Relaxed structures: amorphous Sn41Si24In18Ga17 oxide

A learned potential made each cell by melting and quenching, and DFT then relaxed it at 0 K.

A cell of the glass, with its volume free (Ga6In6O66Si9Sn15), relaxed in r2SCAN+rVV10:
102
Lattice="10.9286 0 0 0 10.9286 0 0 0 10.9286" pbc="T T T"
O 4.662 2.73 0.109
O 9.845 2.16 0.197
Si 3.642 8.151 0.151
Sn 2.855 0.214 0.263
O 2.464 9.244 0.344
O 7.102 1.571 0.454
O 9.108 6.297 0.506
O 5.036 8.835 0.509
Si 4.269 4.242 0.555
In 9.65 4.197 0.607
O 1.652 1.718 0.728
Ga 1.448 6.322 0.701
Sn 8.765 0.165 0.782
O 3.166 6.82 0.907
O 2.668 4.134 0.971
Sn 10.032 7.924 1.303
O 10.243 9.842 1.282
O 7.443 9.798 1.416
O 7.908 3.945 1.681
Si 1.835 2.974 1.764
O 5.083 4.891 1.778
Si 7.345 2.433 1.853
In 6.962 6.283 1.914
O 4.071 0.218 1.987
O 0.316 3.439 2.209
Sn 5.662 9.686 2.183
O 0.598 6.878 2.253
O 8.636 1.489 2.374
O 8.639 7.506 2.714
O 6.077 2.364 2.798
O 2.654 2.53 3.095
O 5.623 7.887 3.114
O 0.008 0.48 3.315
Ga 10.24 2.199 3.254
O 2.798 5.301 3.504
Sn 4.467 1.517 3.581
Ga 4.774 4.956 3.6
O 6.687 5.301 3.706
O 5.799 10.75 3.91
In 1.808 7.163 4.07
O 0.159 8.664 4.306
O 8.998 9.865 4.433
Si 10.618 10.276 4.408
O 8.954 2.945 4.455
O 4.602 3.38 4.607
Sn 9.116 7.758 4.606
Sn 2.044 4.002 4.831
Ga 7.821 4.405 4.794
O 3.266 8.42 4.807
O 0.524 2.714 4.913
O 9.143 5.739 4.891
Sn 5.102 7.781 5.138
O 3.598 1.114 5.31
O 4.699 5.87 5.258
O 0.919 5.687 5.365
O 7.219 8.004 5.374
In 7.274 10.56 5.39
O 0.094 0.062 5.823
Sn 9.975 2.202 6.144
O 8.238 1.235 6.366
O 6.829 4.096 6.405
Ga 10.315 5.577 6.388
Sn 4.763 4.141 6.545
O 2.783 3.872 6.613
O 5.693 0.02 6.691
Si 4.33 0.896 6.724
O 9.582 7.396 6.738
O 9.492 3.97 7.016
O 5.561 8.227 7.214
O 8.214 9.683 7.238
Sn 7.583 7.81 7.429
In 1.295 10.607 7.474
O 3.348 10.747 7.488
O 4.737 2.237 7.65
O 1.109 8.629 7.741
O 4.692 5.695 7.768
O 10.359 1.292 7.913
Ga 7.872 4.124 8.035
O 0.017 5.747 8.248
Sn 8.292 0.488 8.266
O 7.373 6.037 8.32
In 4.945 9.682 8.543
O 7.412 2.408 8.74
Sn 10.687 7.728 8.715
O 1.008 3.24 8.872
O 2.349 5.696 9.122
Si 3.927 6.071 9.082
Si 1.014 4.801 9.167
O 6.648 10.815 9.248
O 8.76 7.73 9.335
O 1.521 0.267 9.524
O 3.931 7.712 9.47
O 8.589 4.673 9.74
Sn 0.171 1.637 9.768
Sn 5.791 1.698 9.758
O 9.446 10.898 9.822
O 4.332 0.293 9.93
Si 8.057 6.26 9.987
O 4.57 5.136 10.207
O 0.411 7.624 10.607
O 0.54 4.941 10.743
O 6.726 6.607 10.838

A cell of the glass, with its volume free (Ga6In6O62Si8Sn14), relaxed in r2SCAN+rVV10:
96
Lattice="10.7152 0 0 0 10.7152 0 0 0 10.7152" pbc="T T T"
O 7.118 7.447 0.333
In 0.108 10.006 0.332
Si 4.15 2.832 0.462
Si 8.588 4.047 0.511
In 5.102 10.064 0.842
O 2.632 2.628 1.129
O 1.151 5.215 1.104
O 0.398 7.997 1.053
O 8.724 9.646 1.117
O 7.849 2.79 1.224
Sn 8.063 0.855 1.264
O 9.11 5.093 1.633
O 5.083 3.095 1.74
O 5.844 5.86 1.745
Si 6.667 7.25 1.922
O 6.161 0.736 2.117
O 3.398 9.894 2.051
O 0.508 0.122 2.236
Sn 2.385 0.863 2.235
O 0.035 2.791 2.163
O 5.617 8.497 2.202
Sn 0.052 4.69 2.71
Si 5.408 1.999 2.883
Ga 0.543 7.853 2.895
O 7.819 7.381 3.023
O 8.458 0.909 3.321
O 2.236 7.355 3.315
O 4.025 1.42 3.51
In 3.99 8.46 3.54
Sn 10.37 1.397 3.61
O 10.393 6.337 3.804
O 1.824 4.419 3.851
O 6.184 2.758 4.049
O 1.617 1.386 4.105
O 10.685 9.033 4.119
O 8.065 4.605 4.262
Sn 8.472 6.474 4.612
O 10.402 3.053 4.931
O 4.3 6.864 4.934
Ga 1.801 2.989 5.013
In 2.374 6.044 4.975
Si 7.094 3.608 5.071
O 3.296 9.613 5.162
O 5.818 0.093 5.271
Sn 7.725 0.548 5.362
O 9.915 0.496 5.401
O 8.411 9.301 5.432
Si 10.094 9.586 5.469
O 6.807 7.102 5.769
Sn 4.01 0.663 5.894
O 7.915 2.449 5.874
O 3.148 2.451 6.191
O 6.255 4.383 6.226
O 9.269 7.104 6.37
O 1.595 7.19 6.531
Si 10.238 3.378 6.569
O 1.075 4.04 6.593
Sn 5.203 6.21 6.621
O 3.526 5.116 6.711
Ga 2.562 8.772 6.68
Ga 7.789 8.236 6.848
O 0.131 9.246 6.842
O 9.194 4.491 7.032
O 2.584 10.488 7.398
O 7.776 0.161 7.464
Ga 0.011 7.47 7.476
O 10.389 2.101 7.569
O 4.062 7.862 7.653
O 4.763 1.02 7.864
Sn 2.604 3.916 7.916
In 7.514 4.234 8.153
O 5.968 5.682 8.418
O 7.1 8.303 8.46
Ga 6.385 0.802 8.615
Sn 9.208 1.071 8.715
O 7.507 2.267 8.917
O 2.228 2.377 9.068
Sn 3.127 0.545 9.162
O 10.114 7.068 9.16
O 9.683 9.8 9.173
O 1.613 4.957 9.298
O 2.026 7.975 9.348
Si 3.661 8.02 9.256
O 4.18 9.52 9.712
Sn 8.114 8.837 10.039
O 9.748 3.762 10.114
O 4.37 4.043 10.131
O 7.446 4.742 10.246
O 6.846 10.583 10.244
O 4.223 6.97 10.311
Sn 0.926 6.568 10.355
O 4.497 1.347 10.546
Sn 5.659 5.636 10.461
O 1.89 0.269 10.698
O 9.726 1.191 10.666
In 0.926 3.26 10.676

A cell of the glass, with its volume free (Ga6In6O62Si8Sn14), relaxed in r2SCAN+rVV10:
96
Lattice="10.7027 0 0 0 10.7027 0 0 0 10.7027" pbc="T T T"
O 9.503 3.248 0.043
Sn 1.606 10.272 0.091
O 3.726 2.452 0.261
O 9.186 6.573 0.257
O 3.254 7.649 0.376
Ga 2.389 3.629 0.532
Si 4.284 0.969 0.602
O 7.401 1.849 0.694
Ga 8.869 4.859 0.748
O 8.338 9.27 0.666
Ga 5.394 4.908 0.761
O 1.185 6.14 1.132
O 3.09 0.02 1.214
O 3.47 5.022 1.159
Ga 10.342 2.138 1.307
O 0.447 8.979 1.303
Si 2.764 6.516 1.382
Sn 7.003 7.838 1.499
O 5.318 1.044 1.847
O 1.055 3.237 1.86
Si 6.482 2.154 1.995
O 5.702 3.616 2.043
O 6.031 6.156 1.998
O 5.616 8.894 2.393
Sn 9.496 9.577 2.366
O 9.599 0.949 2.458
O 9.349 4.785 2.524
O 8.534 7.804 2.835
O 3.181 6.865 2.878
Sn 0.532 4.619 3.298
O 7.274 2.26 3.382
O 7.469 10.313 3.453
In 5.475 4.964 3.766
O 0.516 6.591 3.836
Si 5.986 9.67 3.751
In 9.03 6.319 4.224
O 10.138 9.806 4.215
O 4.776 10.699 4.211
O 2.168 4.243 4.305
O 2.399 9.237 4.347
Sn 8.507 1.075 4.405
Sn 2.301 7.232 4.554
O 4.706 3.272 4.839
O 7.011 5.958 4.84
O 2.349 1.032 4.883
O 10.029 4.561 4.984
Si 3.369 10.401 4.95
O 10.319 1.705 5.086
O 4.201 6.169 5.085
O 6.056 8.734 5.066
Ga 0.607 0.07 5.217
Sn 2.834 2.969 5.667
O 7.928 2.665 5.812
O 8.312 10.692 6.126
O 8.905 7.313 6.16
Sn 6.744 7.406 6.262
In 5.939 2.543 6.404
Sn 9.771 3.206 6.385
O 1.827 7.203 6.473
O 3.543 9.99 6.505
Si 4.388 5.653 6.616
O 1.104 3.136 6.909
O 5.656 4.638 6.922
O 0.734 10.214 6.936
O 3.122 4.767 7.024
O 5.985 0.541 7.234
O 3.915 2.099 7.165
O 4.955 7.001 7.38
Si 7.389 10.444 7.37
Si 9.134 6.638 7.64
O 9.98 5.251 7.682
O 7.056 8.866 7.72
Sn 1.746 8.739 7.766
O 7.556 6.203 7.893
In 1.378 5.126 8.018
Sn 4.116 0.309 8.166
O 9.63 2.261 8.19
O 6.868 2.879 8.497
O 9.424 7.803 8.741
In 0.911 1.991 8.767
Sn 6.498 4.79 8.767
O 3.461 9.082 8.786
O 8.052 0.045 8.903
O 1.449 6.893 9.006
O 2.338 0.619 9.104
In 4.575 7.556 9.519
Ga 7.999 8.845 9.531
O 0.675 9.167 9.484
Sn 8.231 1.987 9.645
O 1.508 3.803 9.643
O 4.871 5.42 9.698
O 5.018 0.395 9.957
O 6.518 7.857 10.227
Sn 0.213 7.425 10.54
O 7.182 4.68 10.647
O 0.248 1.047 10.657

A cell of the glass, with its volume free (Ga5In7O64Si9Sn14), relaxed in r2SCAN+rVV10:
99
Lattice="10.7686 0 0 0 10.7686 0 0 0 10.7686" pbc="T T T"
O 2.008 7.162 0.058
Si 2.85 1.609 0.238
Sn 2.54 9.108 0.22
O 4.135 2.567 0.394
Ga 3.818 6.428 0.392
O 6.131 10.213 0.509
O 3.461 0.157 0.683
O 5.182 5.126 0.761
Sn 0.794 5.744 0.92
O 4.329 8.176 0.855
O 10.234 7.269 0.991
O 1.57 2.052 1.185
O 7.968 4.847 1.157
O 2.709 5.105 1.189
Ga 6.374 8.291 1.156
O 8.262 8.866 1.457
O 7.199 1.55 1.636
O 9.804 2.297 1.816
Sn 3.986 3.77 1.942
O 1.451 9.482 1.902
Sn 5.219 0.227 2.129
O 0.334 4.645 2.485
Si 8.422 2.044 2.634
O 6.232 7.314 2.734
Ga 0.807 2.738 2.843
In 6.994 5.275 2.942
In 9.419 7.745 2.906
O 4.689 1.88 3.013
O 3.801 9.87 3.163
O 5.089 4.546 3.339
Si 2.133 10.029 3.286
O 2.577 3.362 3.384
O 6.373 9.932 3.401
O 1.829 0.844 3.582
O 7.841 3.265 3.603
O 8.746 5.988 3.665
O 8.771 0.957 3.784
O 0.322 6.832 4.1
In 5.089 8.381 4.169
O 10.654 3.014 4.42
Sn 10.304 4.963 4.355
O 3.63 6.809 4.404
Sn 3.352 1.867 4.547
O 9.135 9.027 4.473
O 1.735 9.164 4.57
Ga 7.745 10.415 4.577
Sn 4.474 5.087 5.142
Sn 1.849 7.311 5.216
O 6.426 5.547 5.253
O 6.757 1.063 5.49
Sn 8.188 2.511 5.509
O 1.713 5.259 5.741
O 3.938 3.32 5.839
O 9.097 4.342 5.982
O 3.444 0.659 6.084
Si 9.073 8.597 6.104
O 4.949 9.039 6.118
O 8.934 7.02 6.321
O 9.528 1.397 6.419
O 7.747 9.527 6.351
Sn 7.679 5.566 6.81
O 10.417 9.055 6.842
O 1.104 2.938 6.915
O 4.252 5.969 6.924
O 7.063 3.324 7.101
O 2.167 7.876 7.09
In 5.997 10.643 7.092
Si 1.469 4.537 7.17
Si 10.715 1.807 7.367
O 0.972 0.583 7.625
In 2.996 1.851 7.698
O 6.593 6.916 7.835
In 4.229 8.07 7.807
O 0.323 5.336 7.928
Sn 1.178 9.404 7.977
O 4.982 1.707 8.186
O 2.79 4.262 8.176
Si 4.165 5.154 8.317
Si 6.343 2.595 8.402
O 7.242 1.022 8.491
O 10.068 2.531 8.723
O 5.875 9.16 8.742
O 5.45 4.261 8.753
O 8.25 5.151 8.838
Ga 9.92 4.453 8.974
Si 6.988 7.986 8.978
O 2.977 9.455 8.987
O 8.495 8.57 9.128
O 4.057 6.43 9.295
O 2.115 1.673 9.587
O 0.595 9.376 9.93
O 6.97 2.866 9.96
Sn 6.832 4.956 10.379
O 6.698 7.171 10.406
Sn 7.401 0.867 10.489
O 0.058 4.279 10.541
O 9.318 0.298 10.597
In 10.674 2.045 10.687
Sn 9.589 8.969 10.73

A cell of the glass, with its volume free (Ga6In6O62Si8Sn14), relaxed in r2SCAN+rVV10:
96
Lattice="10.6909 0 0 0 10.6909 0 0 0 10.6909" pbc="T T T"
In 4.471 8.04 0.039
O 3.538 6.076 0.197
O 6.675 0.607 0.326
O 9.612 3.278 0.285
O 1.029 1.766 0.422
O 6.284 6.971 0.363
O 2.728 9.038 0.53
Sn 7.876 2.352 0.828
O 1.177 4.788 0.776
Sn 5.403 5.232 0.934
Ga 10.33 5.98 0.893
O 0.334 9.573 1.07
O 3.726 1.047 1.462
O 6.63 3.745 1.515
Ga 5.404 0.267 1.633
In 1.846 0.291 1.717
Sn 0.373 3.089 1.839
O 5.18 9.158 1.781
O 4.084 4.519 2.246
O 9.626 7.084 2.218
O 9.966 4.636 2.461
O 8.453 2.03 2.744
In 4.179 2.587 2.802
O 4.959 6.784 2.774
O 0.301 1.322 2.95
O 5.825 1.37 3.026
In 0.171 8.644 2.976
O 1.976 3.175 3.163
Si 5.403 8.306 3.176
O 9.154 9.713 3.284
O 6.937 8.22 3.539
O 1.879 9.776 3.517
Sn 9.335 5.852 3.924
O 2.381 6.191 3.882
Sn 9.46 0.822 4.142
Sn 4.202 5.495 4.141
In 7.06 2.659 4.268
O 4.49 8.944 4.364
O 5.277 3.817 4.501
O 0.185 7.249 4.513
O 3.198 1.474 4.625
O 7.811 4.697 4.621
Si 2.123 2.756 4.752
O 7.521 0.228 4.945
Sn 8.106 8.941 4.931
Sn 3.105 10.184 5.047
Si 1.282 6.166 5.066
O 0.167 4.9 5.22
O 3.003 4.012 5.339
O 8.963 2.329 5.423
O 8.479 7.007 5.418
O 0.928 2.26 5.689
O 9.844 9.955 5.658
O 5.325 6.324 5.795
O 5.831 1.91 5.973
Ga 4.595 3.265 6.293
Sn 7.25 5.626 6.396
O 2.012 6.508 6.425
O 6.826 8.957 6.535
Sn 10.21 3.368 6.561
Sn 6.425 0.217 6.687
O 1.958 9.876 6.686
O 4.427 10.247 6.715
O 6.09 4.092 7.306
O 8.861 4.74 7.339
In 5.24 7.829 7.362
Sn 0.044 9.778 7.404
O 3.348 2.925 7.599
O 10.422 7.846 7.714
O 10.418 0.853 8.071
O 6.92 6.742 8.116
Sn 1.424 6.987 8.237
O 3.259 7.854 8.348
O 7.375 0.442 8.383
Sn 3.253 9.952 8.407
O 10.554 3.314 8.559
Si 6.127 3.618 8.889
O 1.821 5.241 8.947
Si 3.603 2.415 9.095
O 5.244 2.28 9.173
Ga 9.123 4.33 9.235
O 5.08 9.302 9.16
O 1.294 9.475 9.177
O 2.95 0.955 9.319
O 7.608 3.232 9.453
Ga 10.509 1.713 9.69
O 5.508 4.836 9.691
Ga 7.651 7.226 9.776
Si 7.716 10.585 9.86
O 8.031 9.015 9.954
O 9.013 5.938 10.181
O 3.132 3.457 10.276
O 8.968 0.835 10.444
Si 2.446 4.935 10.403
O 0.749 7.257 10.454
Si 1.223 8.785 10.669

A cell of the glass, with its volume free (Ga6In6O62Si8Sn14), relaxed in r2SCAN+rVV10:
96
Lattice="10.6567 0 0 0 10.6567 0 0 0 10.6567" pbc="T T T"
Ga 1.566 10.403 0.058
O 2.426 6.289 0.199
In 8.627 2.064 0.349
In 9.214 9.158 0.522
O 0.43 1.699 0.708
Ga 5.496 2.27 0.8
O 5.553 0.361 0.983
O 2.847 0.601 1.009
O 7.001 3.32 0.999
Si 9.706 4.773 0.993
O 0.098 5.978 1.045
O 8.328 5.656 1.117
O 0.528 9.361 1.216
O 4.172 8.504 1.393
Sn 2.146 2.593 1.461
Si 1.629 5.974 1.538
O 8.443 0.242 1.569
O 6.404 7.176 1.909
Ga 4.141 10.345 1.913
O 4.137 2.669 2.068
O 9.766 3.685 2.192
O 1.954 4.547 2.279
O 4.052 6.081 2.443
Si 4.916 7.44 2.45
O 9.17 8.059 2.366
O 1.622 7.049 2.856
Sn 7.948 6.495 2.977
Sn 0.327 8.68 3.087
Si 8.624 0.408 3.197
O 1.925 1.791 3.298
O 10.209 0.011 3.435
O 8.251 1.877 3.603
O 4.175 0.06 3.717
O 7.202 4.718 3.727
O 4.902 8.098 3.93
Sn 8.973 3.661 4.037
Sn 3.842 2.04 4.09
Sn 3.019 5.68 4.085
O 9.532 5.723 4.084
O 1.645 9.573 4.335
O 7.91 10.034 4.26
O 5.641 2.396 4.694
O 7.424 7.549 4.705
Sn 0.871 0.797 4.755
O 3.14 3.832 4.762
O 10.572 2.66 5.042
O 4.931 5.659 5.004
O 9.915 8.308 4.979
In 3.547 9.204 5.081
O 1.155 5.304 5.208
Si 8.324 8.826 5.24
Sn 6.154 4.114 5.5
O 2.939 7.113 5.575
Ga 5.789 7.181 5.621
O 2.461 1.607 5.81
Sn 10.312 6.472 5.791
O 8.226 3.569 5.948
Sn 1.617 3.498 6.064
O 10.505 0.294 6.467
O 5.276 8.765 6.512
O 6.761 5.838 6.668
O 8.126 8.867 6.815
O 7.438 1.284 7.032
Sn 9.276 1.935 7
Si 2.419 6.588 7.063
O 3.034 9.691 7.11
O 5.077 3.578 7.216
O 0.956 7.363 7.153
O 9.373 5.688 7.282
O 2.436 4.928 7.385
O 0.326 3.118 7.547
Si 7.858 5.499 7.833
Si 4.549 9.6 7.756
In 0.978 9.555 7.981
O 5.173 0.388 8.195
Sn 6.185 2.256 8.239
O 3.483 7.016 8.163
Ga 8.317 8.369 8.552
O 7.421 4.146 8.659
O 9.457 1.601 9.026
In 3.76 4.461 9.023
O 7.717 6.652 8.992
O 1.401 0.65 9.081
O 4.938 8.932 9.241
O 9.979 8.882 9.16
Sn 0.562 2.467 9.454
O 2.214 8.942 9.736
O 4.938 2.939 9.792
O 6.982 1.349 9.86
O 7.488 9.148 10.03
Ga 6.115 10.36 9.962
O 4.91 5.91 10.074
Sn 3.654 7.605 10.092
O 2.196 3.428 10.177
O 9.771 3.891 10.302
In 6.732 5.132 10.541
